Relaxed surfaces of Ca3RuO6 (R-3)

Miller indices refer to the conventional cell with roughly a = 9.3 Å, c = 10.8 Å. A slab's termination, or an adsorbate's site, needn't be the most stable one. Unless it was free, the lattice is the bulk crystal's, which may come from another functional.

A (10-14) slab (24 Ca, 48 O and 8 Ru atoms, net moment 16 μB), relaxed in r2SCAN:
80
Lattice="9.33 0 0 0 11.3655 0 0 0 25.6844" pbc="T T F"
O 5.332 4.742 7.509
O 3.739 0.537 7.659
Ca 4.034 2.929 7.684
O 3.09 6.394 8.126
O 8.747 4.888 8.172
O 5.688 7.304 8.369
O 5.699 1.844 8.602
Ca 7.141 3.556 8.659
Ru 4.66 5.853 8.841
Ca 7.808 6.658 9.013
Ru 4.678 0.319 9.131
Ca 1.339 4.993 9.131
O 3.523 4.178 9.386
Ca 2.438 8.191 9.499
O 6.25 10.891 9.616
O 3.728 10.08 9.671
O 0.596 6.957 9.908
O 6.077 5.223 9.976
O 0.579 1.177 10.14
Ca 5.536 8.742 10.325
Ca 8.482 10.724 10.283
O 4.072 6.934 10.449
O 7.785 8.519 10.447
O 4.033 1.209 10.568
O 7.744 2.786 10.708
O 0.961 9.465 10.728
O 0.987 3.814 11.037
Ca 2.282 11.197 11.219
Ca 3.216 3.259 11.46
Ru 0.001 7.924 11.472
Ru 0.034 2.239 11.573
Ca 6.17 1.353 11.706
Ca 6.965 4.554 12.012
O 8.336 6.388 12.114
O 8.31 0.632 12.162
O 1.647 1.698 12.487
O 1.562 7.352 12.468
O 5.26 8.84 12.591
O 5.231 3.152 12.656
Ca 3.828 6.918 12.712
Ca 0.837 5.186 12.973
O 8.764 8.951 13.029
O 8.735 3.263 13.093
O 3.103 4.752 13.217
O 3.018 10.405 13.198
O 5.685 0.106 13.523
O 5.659 5.716 13.57
Ca 7.03 7.55 13.672
Ca 7.825 10.75 13.979
Ru 4.631 9.864 14.111
Ru 4.664 4.179 14.213
Ca 1.449 8.844 14.224
Ca 2.383 0.906 14.466
O 3.678 8.289 14.647
O 3.704 2.639 14.957
O 6.251 9.318 14.976
O 0.632 10.894 15.116
O 6.21 3.585 15.237
O 0.593 5.169 15.236
Ca 5.513 1.379 15.401
Ca 8.459 3.362 15.359
O 4.086 10.926 15.545
O 7.918 6.88 15.709
O 4.069 5.146 15.776
O 0.937 2.024 16.013
O 7.745 1.212 16.069
Ca 2.227 3.913 16.185
O 1.142 7.926 16.299
Ru 9.317 0.419 16.553
Ca 3.326 7.11 16.554
Ca 6.187 5.445 16.672
Ru 0.005 6.251 16.843
Ca 6.854 8.547 17.025
O 8.296 10.259 17.082
O 8.307 4.799 17.316
O 5.248 7.215 17.513
O 1.575 5.71 17.559
O 0.926 0.2 18.025
Ca 0.631 9.175 18.001
O 8.663 7.361 18.176

A (12-32) slab (24 Ca, 48 O and 8 Ru atoms, net moment 16 μB), relaxed in r2SCAN:
80
Lattice="9.0254 0 0 -0.3097 11.3613 0 0 0 26.6824" pbc="T T F"
O 4.125 2.718 7.553
Ca 3.617 0.571 8.048
O 2.759 9.621 8.251
O 8.198 2.276 8.554
Ca 6.851 3.922 8.604
O 4.853 4.966 8.775
O 2.26 4.327 8.985
O 4.907 10.752 9.001
Ru 3.847 3.458 9.17
Ca 6.993 0.697 9.457
O 5.389 8.181 9.462
Ru 3.92 9.204 9.523
O 2.743 1.795 9.63
Ca 1.202 6.177 9.606
O 5.461 2.465 9.698
Ca 0.678 2.947 10.013
O 8.288 4.98 9.964
O 2.88 7.593 9.999
O 8.147 10.524 10.295
Ca 7.443 8.389 10.646
Ca 4.619 6.211 10.704
O 3.888 3.996 11.076
O 3.534 9.895 11.161
O 0.175 7.091 11.337
Ca 2.403 0.405 11.38
O 0.399 1.373 11.625
O 6.614 6.52 11.704
O 6.787 0.696 11.755
Ru 8.215 5.42 11.908
Ca 5.448 2.55 11.986
O 0.851 4.439 12.087
Ca 1.986 8.255 12.055
Ru 8.114 11.132 12.075
O 0.755 10.195 12.369
O 7.265 3.853 12.465
O 7.066 9.537 12.542
O 3.557 6.654 12.777
O 3.827 1.058 12.898
Ca 5.058 10.674 12.915
Ca 2.912 4.387 13.172
Ca 0.052 2.617 13.51
O 8.163 5.947 13.784
Ca 6.622 7.691 13.767
O 8.432 0.351 13.905
O 4.614 8.829 14.141
O 4.725 3.152 14.217
O 1.9 8.17 14.313
O 2.113 2.565 14.595
Ru 3.566 7.234 14.608
Ca 0.668 10.111 14.627
Ca 6.541 4.455 14.696
Ru 3.775 1.584 14.775
O 5.203 6.308 14.927
O 5.376 0.484 14.978
O 2.565 5.632 15.057
Ca 0.561 6.599 15.302
O 2.479 11.275 15.346
O 8.146 8.471 15.522
O 8.102 3.008 15.607
Ca 7.371 0.794 15.978
Ca 4.236 9.977 16.036
O 3.533 7.841 16.388
O 3.702 2.024 16.718
Ca 2.286 4.058 16.669
O -0.226 10.772 16.684
O 6.528 4.54 16.985
Ca 1.762 0.828 17.076
O 0.222 5.209 17.052
Ca 4.996 6.307 17.225
Ru 7.76 9.162 17.159
O 6.291 10.185 17.221
Ru 8.143 3.547 17.513
O 0.705 2.677 17.697
O 6.773 7.613 17.681
O 7.137 2.038 17.907
Ca 5.139 3.082 18.079
O 3.792 4.728 18.128
O -0.104 8.745 18.431
Ca 8.373 6.434 18.634
O 7.865 4.287 19.13

A (11-23) slab (24 Ca, 48 O and 8 Ru atoms, net moment 16 μB), relaxed in r2SCAN with the first 30 atoms held:
80
Lattice="6.4905 0 0 0.2153 14.7029 0 0 0 26.5096" pbc="T T F"
O 5.883 12.358 11.231
O 3.439 14.556 11.28
O 5.613 7.911 11.724
Ca 1.294 13.642 11.659
Ca 3.312 7.746 11.939
O 3.287 10.107 11.876
O 4.231 5.6 11.956
Ca 5.695 10.188 12.022
Ru 6.06 6.117 12.255
Ca 6.424 2.046 12.488
O 2.342 2.127 12.634
Ca 2.317 4.488 12.572
O 1.398 6.633 12.554
O 6.506 4.322 12.786
Ca 4.551 13.295 12.851
O 2.406 12.381 13.231
O 6.452 14.579 13.279
O 0.992 9.986 13.458
Ru 2.815 10.557 13.685
O 4.637 11.128 13.913
O 5.668 6.536 14.092
O 3.224 8.734 14.14
Ca 1.079 7.82 14.519
O 5.398 2.089 14.584
O 3.071 4.285 14.736
Ca 3.096 1.923 14.799
O 4.231 14.481 14.816
Ca 5.48 4.365 14.882
Ru 5.844 0.295 15.115
Ca 6.424 10.927 15.349
O 3.359 8.133 7.051
O 1.067 6.734 7.958
O 3.146 5.411 8.063
Ru 2.807 7.171 8.311
O 5.822 3.331 8.557
O 5.709 13.607 8.552
Ca 1.101 4.476 8.747
O 3.233 1.263 9.051
Ca 3.31 13.741 9.102
Ca 5.623 1.341 9.19
O 4.239 11.621 9.23
O 6.536 10.328 9.353
O 4.159 7.07 9.536
Ca 6.295 7.808 9.503
Ru 6.043 12.089 9.462
O 1.462 12.545 9.607
O 2.057 8.244 9.69
Ca 4.48 4.528 9.845
Ca 2.436 10.466 9.815
O 2.382 3.542 10.381
O 6.488 5.692 10.453
O 0.96 1.074 10.594
Ru 2.804 1.725 10.817
O 4.592 2.254 11.089
O 1.176 0.796 15.436
O 2.314 10.957 15.508
Ca 2.349 13.343 15.546
Ca 4.297 7.458 15.685
O 6.5 13.175 15.656
O 2.2 6.666 16.135
O 6.201 8.74 16.103
O 0.768 4.277 16.259
Ru 2.601 4.78 16.552
O 4.432 5.32 16.771
O 5.444 0.687 17.048
O 2.918 2.865 16.994
Ca 0.745 2.18 17.216
Ca 3.083 10.767 17.6
O 5.475 10.903 17.607
O 3.197 12.975 17.596
Ca 5.317 13.199 17.566
O 4.096 8.619 17.825
Ru 5.977 9.066 17.903
Ca 6.248 5.119 18.194
O 2.157 5.184 18.324
Ca 2.186 7.468 18.273
O 1.231 9.592 18.316
Ca 4.276 1.992 18.422
O 6.375 7.393 18.626
O 5.996 3.067 18.815

A (21-31) slab (24 Ca, 48 O and 8 Ru atoms, net moment 16 μB), relaxed in r2SCAN with the first 32 atoms held:
80
Lattice="6.4905 0 0 -0.646 14.3047 0 0 0 26.9276" pbc="T T F"
Ca 3.096 10.979 11.393
Ca 0.863 13.561 11.372
Ru 2.815 7.001 11.557
Ca 4.766 0.441 11.743
Ca 2.533 3.023 11.722
O 0.231 3.234 11.892
Ca 5.695 5.33 11.893
O 3.287 5.183 11.97
O 0.992 6.762 12.123
O 1.183 11.572 12.517
O 5.452 13.107 12.646
O 2.621 0.802 12.665
Ru 5.844 11.262 13.027
O 3.224 7.418 13.39
O -0.254 9.417 13.408
O 4.015 10.952 13.538
O 4.852 1.458 13.931
O 2.558 3.037 14.084
Ca 0.149 2.889 14.162
O 5.613 4.985 14.162
Ca 3.312 5.197 14.333
Ca 1.079 7.779 14.312
Ru 3.03 1.218 14.497
Ca 4.335 8.963 14.683
Ca 2.102 11.545 14.662
O -0.199 11.756 14.832
Ca 5.265 13.852 14.833
O 2.856 13.705 14.91
O 1.207 0.979 15.063
O 1.398 5.79 15.457
O 5.668 7.324 15.586
O 2.19 9.324 15.605
O 3.406 4.532 7.747
O 2.207 14.292 7.794
O 4.556 13.088 8.212
Ca 0.473 0.192 8.316
O 5.936 2.213 8.268
Ca 3.679 2.458 8.359
Ca 1.46 4.892 8.586
O 3.027 11.037 8.635
Ru 2.77 12.862 8.747
Ca 4.46 6.028 8.909
Ca 2.065 8.829 8.873
O -0.033 9.045 8.891
Ca 5.638 11.086 8.965
O 0.867 12.577 9.182
O 1.691 2.881 9.568
O 2.383 6.666 9.584
O 5.981 4.597 9.685
Ru 6.303 2.695 10.07
O 0.169 0.823 10.455
O 4.45 2.392 10.532
O 3.041 13.208 10.492
O 4.625 7.202 10.949
O 2.341 8.872 11.086
Ca -0.129 8.669 11.17
O 5.358 10.788 11.177
Ru 6.038 5.453 15.997
O 3.556 1.649 16.309
O -0.074 3.603 16.345
O 4.191 5.271 16.528
O 4.379 9.934 16.892
Ca -0.371 11.351 17.098
Ca 1.563 2.293 17.163
Ca 2.719 13.787 17.247
Ru 2.476 9.657 17.334
O 4.958 13.325 17.343
O 2.154 11.462 17.382
Ca 2.238 5.962 17.614
Ca 5.417 7.976 17.746
Ca 4.726 3.026 17.763
O -0.008 5.982 17.773
O 0.681 9.39 17.841
O 1.3 0.005 17.912
O 2.755 3.926 18.275
O 3.046 8.205 18.263
Ru 6.169 0.153 18.77
O 4.443 0.713 18.806
O 0.048 1.934 18.826
O 5.748 13.632 20.208

A (10-11) slab (12 Ca, 24 O and 4 Ru atoms, net moment 8 μB), relaxed in r2SCAN with the first 15 atoms held:
40
Lattice="6.4905 0 0 -0.2153 6.4869 0 0 0 27.036" pbc="T T F"
O 6.291 5.664 11.176
O 3.071 0.879 12.129
Ca 5.48 1.046 12.126
O 4.422 3.157 12.188
Ru 2.599 2.687 12.585
O 0.777 2.217 12.981
Ca 6.209 4.328 13.043
O 2.127 4.495 13.04
O 5.183 6.197 13.993
Ca 2.881 6.308 14.241
O 3.008 2.228 14.407
O 6.021 4.002 15.33
Ca 0.863 2.132 15.392
O 0.968 6.327 15.512
Ru 5.629 5.819 15.826
O 5.468 6.484 7.639
Ca 3.4 0.175 7.862
O 3.051 2.242 8.094
Ca 1.068 2.282 9.005
O 6.248 4.18 8.975
O 1.227 6.428 9.018
Ru 5.881 5.931 9.278
O 4.022 5.442 9.597
Ca 4.257 3.123 9.715
O 5.68 1.277 9.878
O 2.148 3.146 10.792
Ca 2.13 5.531 10.94
Ca 4.16 3.073 16.166
O 5.458 1.188 16.339
O 3.772 5.377 16.269
O 1.983 3.043 17.206
Ca 1.849 5.488 17.432
O 6.113 5.357 17.821
Ca 5.125 0.694 18.439
O 4.167 2.833 18.658
Ru 2.272 2.356 18.852
O 2.823 0.627 18.992
O 0.462 1.797 19.059
Ca 6.022 3.777 19.33
O 1.946 3.645 20.022

A (12-32) slab (24 Ca, 48 O and 8 Ru atoms, net moment 16 μB), relaxed in r2SCAN:
80
Lattice="9.0254 0 0 -0.3097 11.3613 0 0 0 25.4172" pbc="T T F"
O 4.855 0.633 7.632
Ca 0.572 6.403 7.752
O 4.96 6.563 7.853
Ca 7.07 0.026 8.03
O 0.063 4.394 7.958
O 8.02 9.676 7.971
Ca 1.194 2.675 8.636
O 2.458 0.791 8.677
O 2.497 6.486 8.761
Ca 6.63 8.215 8.81
O 2.686 9.628 8.857
Ru 3.676 11.112 8.9
Ru 4.131 5.597 9.03
O 3.221 3.999 9.07
O 5.299 10.034 9.15
O 5.669 4.6 9.346
O 8.51 1.138 9.374
Ca 0.516 10.58 9.354
O 8.339 6.83 9.505
Ca 7.877 4.556 9.85
Ca 4.895 2.662 10.176
O 4.312 0.442 10.558
Ca 2.458 7.956 10.595
O 4.083 6.211 10.723
O 0.578 3.192 10.771
O 0.448 8.938 10.93
O 6.963 2.661 11.051
O 6.761 8.326 11.096
Ru 8.579 1.629 11.307
Ru 8.412 7.37 11.37
Ca 5.499 10.168 11.439
O 1.138 0.597 11.509
Ca 2.248 4.515 11.468
O 1.075 6.439 11.666
O 7.418 5.808 11.84
O 7.619 0.06 11.897
O 3.87 3.015 12.142
O 3.798 8.745 12.241
Ca 5.451 7.014 12.427
Ca 3.176 0.817 12.607
Ca 0.097 10.15 12.81
Ca 6.848 3.953 12.991
O 8.501 2.222 13.177
O 8.429 7.952 13.275
O 4.681 10.906 13.52
O 4.881 5.159 13.577
O 2.199 4.527 13.751
Ca 1.026 6.452 13.949
O 2.135 10.37 13.908
Ca 6.8 0.799 13.978
Ru 3.887 3.597 14.047
Ru 3.72 9.338 14.11
O 5.539 2.641 14.322
O 5.337 8.306 14.366
O 2.826 2.029 14.488
O 2.696 7.775 14.646
O 8.216 4.756 14.694
Ca 0.816 3.011 14.823
O 7.987 10.525 14.859
Ca 7.405 8.304 15.241
Ca 4.422 6.411 15.568
O 3.96 4.137 15.912
O 3.789 9.829 16.043
Ca 2.757 0.387 16.063
O 6.63 6.367 16.072
O 7 0.933 16.267
O 0.052 6.968 16.347
Ru 8.169 5.37 16.387
Ru 8.313 11.216 16.517
O 0.588 1.339 16.561
Ca 5.669 2.752 16.607
O 0.777 4.481 16.656
O 0.815 10.176 16.74
Ca 2.079 8.291 16.781
O 4.279 1.291 17.446
Ca 5.229 10.941 17.387
O 3.211 6.573 17.459
O 7.34 4.404 17.564
Ca 2.702 4.564 17.665
O 7.444 10.334 17.785

A (01-12) slab (18 Ca, 36 O and 6 Ru atoms, net moment 12 μB), relaxed in r2SCAN:
60
Lattice="6.4905 0 0 0 9.33 0 0 0 27.3017" pbc="T T F"
O 3.367 3.676 7.589
O 6.394 8.37 7.591
Ca 4.589 7.033 7.83
Ca 5.722 3.704 7.879
O 5.553 1.573 8.09
O 2.491 6.244 8.154
Ca 3.277 1.561 8.483
O 4.124 8.814 8.938
Ru 6.056 0.053 9.04
O 1.008 4.032 9.092
Ru 2.842 4.686 9.099
O 4.787 5.279 9.125
O 1.388 0.64 9.233
Ca 2.259 7.92 9.943
O 3.256 3.093 10.167
O 6.449 7.814 10.158
Ca 6.465 5.538 10.648
O 5.657 0.951 10.708
O 2.394 5.651 10.701
Ca 1.09 2.323 10.823
Ca 4.347 2.344 12.047
O 6.228 3.702 12.02
O 3.062 8.351 12.048
Ca 5.469 8.479 12.154
O 5.406 6.22 12.603
O 2.2 1.61 12.674
Ca 3.106 6.121 12.838
O 4.012 4.087 13.537
O 0.769 8.731 13.602
Ru 2.599 0 13.651
O 4.43 0.599 13.7
Ru 5.844 4.665 13.651
O 1.186 5.243 13.765
Ca 2.092 3.209 14.463
O 2.998 7.72 14.628
O 6.283 3.11 14.698
Ca 6.22 0.851 15.147
O 2.137 0.979 15.254
O 5.461 5.628 15.282
Ca 0.852 6.986 15.255
Ca 4.109 7.007 16.479
O 2.804 3.679 16.601
O 6.032 8.379 16.593
Ca 5.224 3.792 16.654
O 5.24 1.516 17.144
O 1.943 6.237 17.135
Ca 2.94 1.41 17.358
O 3.81 8.69 18.069
O 0.411 4.051 18.177
Ru 2.357 4.644 18.203
O 4.191 5.298 18.21
Ru 5.633 9.277 18.262
O 1.075 0.516 18.364
Ca 1.922 7.769 18.819
O 2.707 3.086 19.147
O 6.136 7.757 19.212
Ca 5.967 5.626 19.423
Ca 0.609 2.297 19.472
O 5.295 0.959 19.711
O 1.832 5.654 19.713

A (10-11) slab (12 Ca, 24 O and 4 Ru atoms, net moment 8 μB), relaxed in r2SCAN with the first 15 atoms held:
40
Lattice="6.4905 0 0 -0.2153 6.4869 0 0 0 27.0636" pbc="T T F"
Ru 2.815 2.91 11.248
O 0.992 2.44 11.644
Ca -0.066 4.551 11.706
O 2.342 4.717 11.704
O 5.398 6.419 12.657
Ca 3.312 0.044 12.904
O 3.224 2.451 13.07
O 6.237 4.225 13.993
Ca 1.079 2.355 14.055
O 1.398 0.062 14.175
Ru 5.844 6.042 14.49
O 4.015 5.534 14.804
Ca 4.335 3.242 14.924
O 5.668 1.372 14.986
O 2.19 3.146 15.909
O 0.807 0.342 6.932
O -0.117 4.363 7.66
Ca 1.045 2.534 7.787
O 4.209 5.73 8.026
Ru 5.96 6.152 8.123
O 5.732 1.537 8.583
Ca 4.5 3.368 8.561
O 2.397 3.385 9.268
Ca 2.491 5.705 9.663
O 0.175 6 9.786
O 3.333 1.076 10.735
O 4.673 3.474 10.768
Ca 5.669 1.36 10.906
Ca 2.082 5.521 16.078
O 6.279 5.633 16.3
O 2.963 0.864 17.254
Ca 5.391 0.997 17.277
O 4.329 3.159 17.299
Ru 2.494 2.692 17.771
O 0.727 2.259 17.904
Ca 6.053 4.359 18.183
O 1.994 4.519 18.241
O 4.975 6.066 18.993
Ca 2.912 6.345 19.27
O 3.003 2.268 19.413

A (11-23) slab (24 Ca, 48 O and 8 Ru atoms, net moment 16 μB), relaxed in r2SCAN with the first 30 atoms held:
80
Lattice="6.4905 0 0 0.2153 14.7029 0 0 0 26.3967" pbc="T T F"
Ca 6.424 10.927 11.135
O 1.183 0.811 11.201
Ca 2.317 13.369 11.218
O 2.342 11.008 11.281
O 6.506 13.203 11.433
Ca 4.335 7.473 11.498
O 2.19 6.559 11.877
O 6.237 8.756 11.925
O 0.777 4.164 12.104
Ru 2.599 4.735 12.332
O 4.422 5.306 12.559
O 5.452 0.714 12.738
O 3.008 2.911 12.786
Ca 0.863 1.997 13.166
O 5.398 10.97 13.231
Ca 3.096 10.804 13.445
O 3.071 13.165 13.383
O 4.015 8.659 13.463
Ca 5.48 13.246 13.529
Ru 5.844 9.175 13.762
Ca 6.209 5.105 13.995
O 2.127 5.185 14.141
Ca 2.102 7.547 14.078
O 1.183 9.692 14.061
O 6.291 7.381 14.293
Ca 4.12 1.65 14.358
O 1.975 0.736 14.738
O 6.021 2.934 14.786
O 0.777 13.045 14.965
Ru 2.599 13.616 15.192
O 5.509 7.869 7.419
O 4.185 5.68 7.715
O 3.335 10.104 7.667
Ca 3.217 7.822 7.771
Ca 5.664 9.959 7.985
Ru 5.931 6.168 8.145
O 1.318 6.662 8.206
O 6.44 4.341 8.437
Ca 2.337 4.529 8.432
Ca 0.176 2.012 8.468
O 2.272 2.342 8.479
Ca 4.56 13.265 8.883
O 2.459 12.366 9.015
O 6.331 14.602 9.05
O 0.985 9.948 9.219
Ru 2.816 10.601 9.427
O 4.748 11.176 9.619
O 5.723 6.529 9.939
O 3.272 8.707 9.893
Ca 1.145 7.849 10.344
O 5.412 2.112 10.374
Ca 3.079 1.955 10.519
O 3.103 4.343 10.521
O 4.187 14.491 10.636
Ca 5.477 4.328 10.705
Ru 5.85 0.3 10.91
O 4.43 14.2 15.406
O 5.398 9.627 15.57
O 2.993 11.777 15.654
Ca 3.022 4.741 16.129
Ca 0.813 10.907 16.069
O 5.325 5.139 16.182
O 2.902 7.088 16.247
Ca 5.199 7.47 16.239
O 3.874 2.673 16.355
Ru 5.727 3.161 16.712
Ca 6.213 13.895 16.829
Ca 2.008 1.595 16.908
O 2.161 14.037 16.955
O 6.216 1.469 17.133
O 1.139 3.772 17.062
O 0.609 7.417 17.337
Ca 4.186 10.653 17.269
O 5.905 11.884 17.482
O 1.95 9.606 17.745
Ru 2.367 7.882 17.823
O 4.129 8.392 18.074
O 5.245 3.804 18.315
Ca 0.29 5.445 18.281
O 2.255 6.754 19.146

A (3-2-12) slab (24 Ca, 48 O and 8 Ru atoms, net moment 16 μB), relaxed in r2SCAN with the first 28 atoms held:
80
Lattice="9.0254 0 0 0.3097 11.3613 0 0 0 25.5848" pbc="T T F"
Ca 8.047 4.357 11.009
Ca 1.451 10.537 11.326
Ca 6.072 8.687 11.442
Ru 4.203 0.131 11.461
Ca 2.644 2.937 11.48
Ru 4.358 5.812 11.461
Ca 7.265 1.087 11.597
Ca 0.669 7.267 11.914
O 2.566 0.742 12.268
O 2.753 6.394 12.348
O 4.312 4.269 12.608
O 4.552 9.968 12.634
O 5.329 6.863 12.747
O 5.236 1.117 12.751
O 7.682 2.977 12.834
O 7.899 8.592 12.838
O 8.677 5.488 12.951
O 8.916 11.186 12.977
O 1.45 9.062 13.237
O 1.327 3.352 13.316
Ca 3.534 8.188 13.671
Ca 5.654 3.007 13.988
Ca 1.25 1.157 14.104
Ru 8.716 3.962 14.123
Ca 7.156 6.768 14.142
Ru 8.871 9.643 14.123
Ca 2.752 4.918 14.259
Ca 5.181 11.098 14.576
O 8.234 6.947 7.456
O 7.811 1.277 7.597
O 1.214 2.531 7.722
O 0.474 9.457 7.821
O 1.799 7.085 8.038
O 8.163 4.084 8.183
Ru 8.623 2.412 8.645
Ru 9.207 7.88 8.587
Ca 1.423 4.919 8.751
Ca 2.211 0.871 8.934
Ca 7.761 10.684 8.852
Ca 6.656 6.515 9.053
Ca 3.13 8.445 9.235
O 7.491 8.539 9.404
Ca 5.144 3.369 9.506
O 0.106 0.547 9.736
O 7.146 2.491 9.878
O 8.91 6.253 9.894
O 3.957 1.66 10.14
O 0.725 3.077 10.119
O 3.357 4.743 10.057
O 3.402 10.492 10.085
O 4.711 7.3 10.159
O 1.121 8.579 10.164
O 5.992 5.078 10.599
O 6.158 10.932 10.572
O 7.071 4.523 15.013
O 7.236 10.377 14.986
O 8.962 2.434 15.444
O 3.082 6.876 15.42
O 8.518 8.155 15.426
O 3.168 1.017 15.466
O 0.801 4.963 15.5
O 0.846 10.712 15.528
O 5.772 1.603 15.707
O 4.319 9.202 15.691
O 3.787 3.547 15.848
Ca 7.775 0.725 16.078
O 5.738 6.916 16.18
Ca 1.073 7.01 16.35
Ca 6.573 8.94 16.532
Ca 1.682 3.223 16.651
Ca 5.468 4.771 16.733
Ca 2.78 10.536 16.834
Ru 4.296 1.682 16.94
Ru 4.021 7.575 16.998
O 4.756 0.01 17.402
O 2.404 8.37 17.547
O 3.729 5.998 17.764
O 2.679 1.562 17.863
O 5.107 2.816 17.987
O 4.994 8.508 18.129
